Relaxed structures from a DFT study of an O vacancy holding one H in amorphous In-Ga-Zn oxide (In:Ga:Zn = 2:1:1)

They can include metastable forms and reference structures, such as a clean host or a free molecule. Learned potentials proposed many of the starting structures, and made any amorphous part.

A periodic cell (Ga18HIn36O98Zn18, charge +1), relaxed in HSE06:
171
Lattice="13.1901 0 0 0 13.1901 0 0 0 13.1901" pbc="T T T"
O 1.967 1.396 0.094
O 13.045 12.923 0.053
In 7.04 2.092 0.152
O 4.34 6.481 0.244
O 1.236 10.34 0.345
O 11.073 1.829 0.387
O 2.883 4.249 0.395
Ga 9.258 4.881 0.53
In 9.76 9.497 0.605
O 11.078 4.975 0.704
In 5.626 11.466 0.679
Zn 4.756 4.539 0.776
O 4.891 2.174 0.901
Zn 7.087 7.313 1.002
O 11.748 8.928 1.071
O 4.145 10.087 1.118
Ga 1.94 2.944 1.162
O 0.143 3.357 1.201
O 8.622 3.225 1.254
O 1.969 7.103 1.433
In 3.85 8.098 1.565
In 0.578 11.876 1.72
Zn 12.414 1.698 1.778
O 8.234 5.827 1.858
O 8.5 8.549 1.918
O 7.131 0.96 1.968
Zn 9.803 1.83 1.953
O 4.478 12.825 2.023
O 7.176 11.309 2.108
Ga 5.335 1.213 2.391
O 5.819 7.932 2.48
In 11.922 4.651 2.582
O 9.768 0.027 2.711
O 2.515 2.475 2.821
In 7.453 4.066 2.833
O 5.499 4.695 2.794
O 13.161 0.395 2.937
Ga 11.996 9.169 2.941
Zn 6.944 9.548 2.879
O 12.215 10.981 2.857
Ga 8.002 12.765 2.889
O 2.004 11.361 3.05
O 11.162 2.776 3.057
In 9.088 7.061 3.407
In 1.659 6.766 3.452
O 3.103 8.333 3.522
Ga 3.599 12.102 3.472
O 0.466 5.031 3.645
O 10.768 5.938 3.741
O 13.154 8.034 3.761
In 3.83 3.641 3.923
Zn 1.416 1.367 3.99
O 5.269 2.062 3.953
In 5.269 6.562 3.959
O 10.473 8.651 3.993
In 11.426 12.651 3.96
O 3.393 5.646 4.207
O 8.255 2.961 4.324
O 4.715 10.889 4.301
O 7.378 6.625 4.728
O 7.401 9.848 4.732
O 7.55 12.954 4.687
O 2.762 0.053 4.757
Zn 10.2 2.764 4.786
Ga 3.709 9.392 4.86
Zn 1.32 11.679 4.86
Zn 9.325 9.779 5.108
In 11.868 7.166 5.183
O 10.323 11.367 5.322
O 10.697 0.929 5.433
In 6.718 1.912 5.423
O 0.621 2.186 5.525
O 4.785 7.955 5.543
In 0.3 4.187 5.555
O 12.906 12.304 5.645
O 2.34 10.264 5.731
In 6.209 11.555 5.706
O 3.225 2.998 5.802
O 11.467 3.747 5.946
In 6.893 8.453 6.224
O 5.987 3.811 6.283
O 0.259 6.138 6.254
In 9.169 12.93 6.255
Zn 12.423 1.161 6.366
Zn 7.3 5.316 6.418
O 5.387 0.256 6.458
In 3.364 0.923 6.612
O 10.471 6.555 6.6
O 12.132 8.782 6.775
In 11.886 10.871 6.795
O 7.961 1.352 6.999
O 8.814 4.306 7.026
O 8.826 9.128 6.96
O 5.558 9.997 6.994
Ga 4.307 3.772 7.079
Ga 10.573 4.825 7.104
In 4.224 7.252 7.447
O 7.635 11.881 7.372
O 6.477 6.83 7.458
Zn 0.516 7.578 7.513
In 2.102 10.506 7.712
Zn 10.257 8.01 7.753
O 2.33 8.263 7.776
O 3.83 5.301 7.96
O 10.409 11.975 7.951
O 2.458 12.702 7.963
O 4.007 2.29 8.155
O 12.674 1.151 8.271
In 6.455 0.201 8.399
In 8.391 2.801 8.353
O 0.118 10.942 8.409
In 8.723 10.498 8.605
O 11.222 4.454 8.816
Zn 0.634 12.959 8.824
O 9.994 1.679 9.042
In 5.281 10.077 9.051
Zn 7.064 7.281 9.287
O 4.59 8.167 9.276
O 10.546 9.294 9.292
Ga 10.134 13.103 9.379
In 11.903 2.586 9.507
O 9.016 6.956 9.455
O 0.371 7.853 9.547
O 7.231 9.33 9.607
O 2.973 10.386 9.567
O 5.289 12.033 9.554
Ga 5.001 2.074 9.698
Zn 12.519 9.615 9.65
O 8.14 4.018 9.892
Zn 4.189 5.228 9.882
In 2.541 8.295 10.029
O 8.697 12.114 10.02
In 3.27 12.413 10.147
In 9.861 5.14 10.341
O 5.188 3.7 10.452
O 5.871 6.374 10.592
Ga 9.993 8.062 10.59
O 1.24 12.846 10.668
O 3.881 1.123 10.803
O 11.015 0.182 11.011
O 3.119 6.434 10.956
O 11.206 6.737 10.999
Ga 13.009 6.748 10.976
O 13.108 2.278 11.257
O 10.709 3.34 11.276
In 6.854 4.728 11.302
Zn 7.296 9.233 11.574
O 12.272 9.995 11.579
O 0.438 5.187 11.703
H 5.892 13.09 11.677
Ga 4.793 7.366 11.835
O 3.492 8.862 11.883
Ga 0.771 0.837 11.968
Ga 10.278 1.676 11.973
O 9.17 8.822 11.981
In 8.346 12.287 12.044
O 8.709 5.477 12.12
O 8.535 1.161 12.196
O 0.771 7.751 12.197
In 11.695 11.835 12.204
O 3.643 11.958 12.339
O 6.931 10.924 12.392
O 6.018 0.204 12.591
In 12.348 3.804 12.584
O 6.287 8.101 12.682
In 3.891 0.851 12.838
In 2.123 6.045 12.836
Ga 2.983 10.33 12.878
Ga 13.148 9.121 13.001
O 6.45 4.057 13.171
O 9.917 11.459 13.167

A periodic cell (Ga18HIn36O98Zn18, charge +1), relaxed in r2SCAN:
171
Lattice="13.1901 0 0 0 13.1901 0 0 0 13.1901" pbc="T T T"
O 6.426 4 0
O 12.951 12.95 0.082
In 6.994 2.02 0.224
O 4.318 6.407 0.249
O 1.983 1.233 0.265
O 2.851 4.15 0.343
O 11.016 1.817 0.38
O 1.229 10.34 0.358
Ga 9.247 4.83 0.571
In 9.59 9.671 0.576
O 11.075 4.915 0.7
In 5.647 11.421 0.661
Zn 4.712 4.453 0.81
O 4.828 2.191 1.008
O 11.647 9.074 1.022
Zn 7.062 7.203 1.053
Ga 1.982 2.871 1.243
O 0.161 3.28 1.22
O 4.167 10.027 1.174
O 8.606 3.177 1.304
O 1.948 7.069 1.419
In 3.868 8.009 1.623
Zn 12.414 1.608 1.703
In 0.598 11.895 1.706
O 8.221 5.767 1.899
O 8.464 8.534 1.878
Zn 9.802 1.804 1.983
O 4.471 12.804 2.05
O 7.221 11.235 2.098
O 7.153 1.005 2.166
Ga 5.309 1.197 2.454
In 11.916 4.585 2.58
O 5.808 7.806 2.558
O 5.445 4.63 2.726
O 9.83 13.167 2.672
Ga 8.068 12.694 2.825
O 2.562 2.507 2.944
In 7.391 3.989 2.879
Ga 11.981 9.204 2.884
Zn 6.902 9.451 2.861
O 12.253 11.012 2.891
O 0.004 0.419 2.967
O 11.166 2.704 3.09
O 1.999 11.351 3.066
In 1.62 6.733 3.442
In 9.14 7.086 3.355
O 3.006 8.337 3.515
Ga 3.603 12.065 3.495
O 0.437 4.995 3.642
O 10.774 5.896 3.749
O 13.128 8.036 3.686
Zn 1.44 1.351 4.021
O 5.282 2.023 4.042
O 10.495 8.673 3.971
In 11.465 12.674 3.986
In 3.898 3.641 4.122
In 5.289 6.4 4.1
O 3.281 5.612 4.215
O 4.731 10.791 4.218
O 8.253 2.899 4.404
O 7.548 6.814 4.746
O 7.452 9.816 4.688
O 7.708 12.849 4.665
O 2.795 0.041 4.784
Zn 10.215 2.77 4.809
Ga 3.683 9.345 4.834
Zn 1.313 11.69 4.861
In 11.875 7.183 5.143
Zn 9.37 9.771 5.112
In 6.851 1.542 5.251
O 10.393 11.35 5.351
O 10.714 0.945 5.496
O 5.733 4.777 5.497
O 4.802 7.962 5.524
O 0.797 2.228 5.616
In 0.334 4.221 5.57
In 6.268 11.376 5.578
O 2.365 10.29 5.724
O 12.947 12.37 5.69
O 11.517 3.7 5.973
O 5.433 0.03 6.229
O 3.695 2.897 6.171
Zn 7.468 5.471 6.247
O 0.287 6.188 6.232
In 6.957 8.431 6.228
In 9.25 12.886 6.327
Zn 12.497 1.224 6.376
In 3.505 0.847 6.65
O 10.508 6.556 6.603
O 12.156 8.791 6.773
In 11.935 10.887 6.821
O 8.84 4.328 6.897
Ga 4.889 4.053 7.005
O 8.891 9.115 6.956
O 5.579 9.96 7.04
O 7.771 1.263 7.143
Ga 10.621 4.825 7.099
O 7.694 11.738 7.236
In 4.254 7.285 7.432
O 6.523 6.826 7.482
Zn 0.52 7.614 7.512
Zn 10.337 8.023 7.748
In 2.154 10.515 7.714
H 6.194 3.555 7.794
O 2.341 8.279 7.783
O 3.903 5.301 7.947
O 10.413 11.96 8.034
O 2.509 12.72 8.02
In 6.373 13.127 8.197
O 12.762 1.179 8.275
In 8.345 2.896 8.258
O 4.877 1.472 8.397
O 0.164 10.954 8.43
In 8.749 10.476 8.62
O 9.988 1.731 8.836
O 11.221 4.448 8.813
Zn 0.641 12.949 8.88
In 5.298 10.036 9.114
Zn 7.104 7.242 9.29
O 4.593 8.121 9.314
O 10.563 9.297 9.302
Ga 9.999 0.001 9.362
In 11.904 2.553 9.524
O 9.039 6.931 9.462
O 0.355 7.883 9.542
O 7.264 9.306 9.617
O 3.041 10.376 9.575
O 5.34 12.04 9.603
Zn 12.533 9.665 9.691
Zn 4.236 5.368 9.838
O 8.406 12.338 9.835
O 8.12 3.984 9.907
Ga 4.528 2.215 9.962
In 2.525 8.293 10.056
In 3.285 12.377 10.219
In 9.87 5.12 10.36
O 5.041 3.763 10.562
O 5.895 6.354 10.603
Ga 10.016 8.049 10.598
O 1.222 12.766 10.718
O 10.948 0.271 10.935
O 3.575 1.148 10.995
O 3.1 6.432 10.967
O 11.214 6.718 11.016
Ga 13.013 6.77 10.989
O 10.745 3.322 11.247
O 13.182 2.244 11.286
In 6.863 4.705 11.355
Zn 7.304 9.095 11.58
O 12.22 10.102 11.571
O 0.44 5.196 11.699
Ga 4.784 7.332 11.872
O 3.524 8.843 11.894
In 7.906 12.44 11.878
Ga 0.83 0.795 12.027
O 8.43 1.294 12.036
Ga 10.193 1.703 11.977
O 9.176 8.774 11.987
O 8.721 5.434 12.15
O 0.748 7.817 12.192
In 11.525 11.925 12.22
O 6.891 10.769 12.36
O 3.654 11.872 12.355
In 12.388 3.768 12.587
O 6.297 8.007 12.732
O 6.086 0.157 12.803
In 2.119 5.994 12.849
Ga 2.988 10.258 12.945
In 3.964 0.697 13.002
Ga 13.079 9.191 12.973
O 9.652 11.6 12.997

A periodic cell (Ga18HIn36O98Zn18, charge +1), relaxed in HSE06:
171
Lattice="13.1901 0 0 0 13.1901 0 0 0 13.1901" pbc="T T T"
O 12.993 12.923 0.071
O 2.009 1.26 0.232
In 6.995 2.004 0.22
O 2.853 4.174 0.347
O 4.315 6.425 0.251
O 11.012 1.757 0.398
O 1.242 10.337 0.373
Ga 9.24 4.818 0.566
In 9.629 9.621 0.564
O 11.07 4.889 0.693
In 5.652 11.427 0.685
Zn 4.724 4.458 0.797
O 4.831 2.173 1.007
O 11.662 9.073 1.04
Zn 7.057 7.21 1.059
Ga 1.991 2.88 1.225
O 0.167 3.287 1.204
O 4.185 10.013 1.151
O 8.586 3.178 1.301
O 1.966 7.071 1.415
In 3.871 8.014 1.631
Zn 12.411 1.641 1.731
In 0.591 11.889 1.718
O 8.232 5.762 1.901
O 8.479 8.531 1.879
Zn 9.793 1.8 1.978
O 7.194 11.25 2.137
O 4.478 12.805 2.072
O 7.161 1.006 2.172
Ga 5.32 1.196 2.454
In 11.904 4.603 2.571
O 5.805 7.805 2.566
O 5.466 4.629 2.719
O 9.824 13.168 2.703
Ga 8.066 12.697 2.843
O 2.551 2.531 2.935
In 7.399 3.993 2.877
Ga 11.984 9.203 2.902
Zn 6.923 9.449 2.868
O 12.259 11.008 2.906
O 13.178 0.416 2.97
O 11.153 2.732 3.076
O 2 11.375 3.065
In 1.62 6.736 3.419
In 9.137 7.087 3.358
O 3.004 8.338 3.515
Ga 3.6 12.079 3.51
O 0.405 5.027 3.646
O 10.777 5.919 3.731
O 13.129 8.032 3.697
Zn 1.432 1.371 4.015
O 5.294 2.034 4.037
O 10.493 8.67 3.975
In 11.46 12.666 3.994
In 3.903 3.644 4.099
In 5.277 6.406 4.097
O 3.285 5.61 4.161
O 4.715 10.806 4.246
O 8.245 2.913 4.402
O 7.557 6.824 4.748
O 7.458 9.821 4.697
O 7.711 12.856 4.684
O 2.782 0.056 4.784
Zn 10.218 2.764 4.803
Ga 3.671 9.351 4.832
Zn 1.314 11.691 4.865
In 11.883 7.168 5.138
Zn 9.379 9.776 5.12
In 6.861 1.549 5.24
O 10.393 11.359 5.364
O 10.704 0.941 5.505
O 5.706 4.803 5.488
O 4.786 7.968 5.523
O 0.759 2.256 5.593
In 0.299 4.234 5.56
In 6.279 11.377 5.575
O 2.361 10.292 5.737
O 12.938 12.365 5.689
O 11.49 3.73 5.963
O 3.676 2.903 6.139
O 5.423 0.03 6.197
In 6.962 8.433 6.22
Zn 7.439 5.475 6.258
O 0.269 6.178 6.251
In 9.251 12.885 6.343
Zn 12.496 1.222 6.38
In 3.501 0.857 6.629
O 10.529 6.565 6.612
O 12.159 8.812 6.765
In 11.937 10.902 6.83
O 8.819 4.34 6.923
Ga 4.851 4.068 6.984
O 8.883 9.131 6.966
O 5.615 9.964 7.028
O 7.747 1.282 7.143
Ga 10.6 4.836 7.105
O 7.695 11.77 7.266
In 4.248 7.295 7.419
O 6.512 6.847 7.471
Zn 0.524 7.616 7.518
Zn 10.374 8.07 7.709
In 2.143 10.528 7.718
H 6.152 3.562 7.772
O 2.34 8.292 7.785
O 3.877 5.325 7.925
O 10.416 11.953 8.031
O 2.515 12.725 7.994
In 6.325 13.146 8.144
O 12.772 1.197 8.279
In 8.385 2.88 8.26
O 4.84 1.472 8.364
O 0.162 10.957 8.432
In 8.741 10.47 8.633
O 11.17 4.401 8.814
O 9.981 1.683 8.859
Zn 0.669 12.971 8.87
In 5.311 10.04 9.085
Zn 7.078 7.25 9.289
O 4.595 8.135 9.286
O 10.556 9.272 9.308
Ga 10.018 13.146 9.394
In 11.89 2.533 9.533
O 8.995 6.886 9.498
O 0.374 7.895 9.565
O 7.253 9.31 9.626
O 3.062 10.387 9.551
O 5.347 12.041 9.56
Zn 12.526 9.67 9.709
Zn 4.205 5.381 9.824
Ga 4.524 2.22 9.93
O 8.116 3.92 9.925
O 8.492 12.238 9.917
In 2.546 8.304 10.036
In 3.308 12.372 10.218
In 9.85 5.09 10.368
O 5.027 3.772 10.501
O 5.872 6.348 10.6
Ga 9.997 8.009 10.581
O 1.268 12.804 10.7
O 10.97 0.258 10.957
O 3.648 1.126 10.988
O 3.088 6.452 10.965
O 11.215 6.69 10.971
Ga 13.012 6.773 10.996
O 13.175 2.241 11.287
O 10.753 3.305 11.264
In 6.847 4.699 11.321
Zn 7.318 9.11 11.596
O 12.235 10.127 11.592
O 0.447 5.2 11.701
Ga 4.781 7.337 11.874
O 3.516 8.851 11.876
In 7.944 12.409 11.927
Ga 0.839 0.796 12.023
Ga 10.205 1.688 11.991
O 9.194 8.755 11.982
O 8.45 1.253 12.074
O 8.705 5.398 12.145
O 0.709 7.797 12.231
In 11.528 11.931 12.256
O 6.911 10.767 12.411
O 3.655 11.875 12.354
In 12.406 3.774 12.576
O 6.31 7.985 12.712
O 6.099 0.139 12.829
In 2.121 6.006 12.847
Ga 2.994 10.26 12.941
In 3.98 0.691 12.994
Ga 13.088 9.202 12.984
O 9.68 11.562 13.042
O 6.402 3.953 13.127
